Relaxed crystal structures

Sc6CdTe2 (Pnma), relaxed in PBEsol:
{"group": "Pnma", "cell": {"a": 20.248, "b": 3.84, "c": 10.712}, "sites": [["Sc", "4c", 0.0108, 0.25, 0.1084], ["Sc", "4c", 0.1068, 0.25, 0.8347], ["Sc", "4c", 0.1645, 0.25, 0.5309], ["Sc", "4c", 0.2707, 0.25, 0.2481], ["Sc", "4c", 0.3612, 0.25, 0.5672], ["Sc", "4c", 0.4681, 0.25, 0.8728], ["Cd", "4c", 0.4232, 0.25, 0.1397], ["Te", "4c", 0.1279, 0.25, 0.2721], ["Te", "4c", 0.2343, 0.25, 0.9621]]}
